Crystal record: TiRuZn (P4/nmm)

This crystal was derived from VRuZn (P4/nmm; itself a constructed crystal) by replacing V by Ti.

Structure relaxed by r2SCAN in our DFT code. Relaxed separately: PBEsol (our DFT code).

Computing times, on virtual CPUs of a shared AMD EPYC server
Method | k-points | One run
r2SCAN (our DFT code) | 13×13×4 | 41 s on 1 CPU
PBEsol (our DFT code) | 13×13×4 | 27 s on 1 CPU
r2SCAN+SOC (our DFT code) | 13×13×4 | 1.8 min on 1 CPU
HSE06 (our DFT code) | 11×11×3 | 37 s on 4 CPUs
One run is the wall time to compute the 6-atom cell from scratch, at fixed geometry with those k-points, plus any analysis of its bands, orbitals and charges, which differs between methods.

The plasma energy is the unscreened one, from the bands' slopes on the Fermi surface, which was sampled on a fine grid of its own, and not on the k-mesh. It is not the plasmon's energy, which is shifted by transitions between bands. Among metals that have been measured, Drude fits to optical data mostly come within 10% of such values for simple and noble metals. They are up to about 40% lower for transition metals and their compounds, and lower still for strongly correlated ones. The mean over directions is a root mean square. The resistivity is only the part that phonons cause in a perfect, ordered crystal, by the Boltzmann equation with harmonic phonons and no thermal expansion. In tests, half of 74 compounds measured 1.1 to 2 times r2SCAN's value, or 1.2 to 2.1 times PBEsol's, in part from their defects. A quarter measured more, carbides often several times as much, and a few about a third less than was computed. The mean over directions is the inverse of the mean conductivity, and is near a polycrystal's value.

The crystal is tetragonal (P4/nmm). Its primitive cell in POSCAR format:
TiRuZn
1.0
3.1254 0 0
0 3.1254 0
0 0 8.8941
Ti Zn Ru
2 2 2
Direct
0.5 0 0.1049
0 0.5 0.8951
0.5 0 0.423
0 0.5 0.577
0.5 0 0.755
0 0.5 0.245

Formation energy (eV/atom): r2SCAN gives −0.383, PBEsol gives −0.337
Volume per atom (Å³): r2SCAN gives 14.48, PBEsol gives 14.15
Resistivity from phonons at 300 K (mean over directions), in μΩ cm: r2SCAN gives 46.7, PBEsol gives 42.5
Drude plasma energy (mean over directions), in eV: r2SCAN gives 3.53, PBEsol gives 3.65

It has no band gap in r2SCAN, and the states at the Fermi level are mainly Ti d and Ru d. It has none in HSE06 either. mBEEF in the program VASP has no result, as its relaxation didn't settle in 14 steps.

At 0 K, r2SCAN finds no imaginary vibration in a supercell of 192 atoms.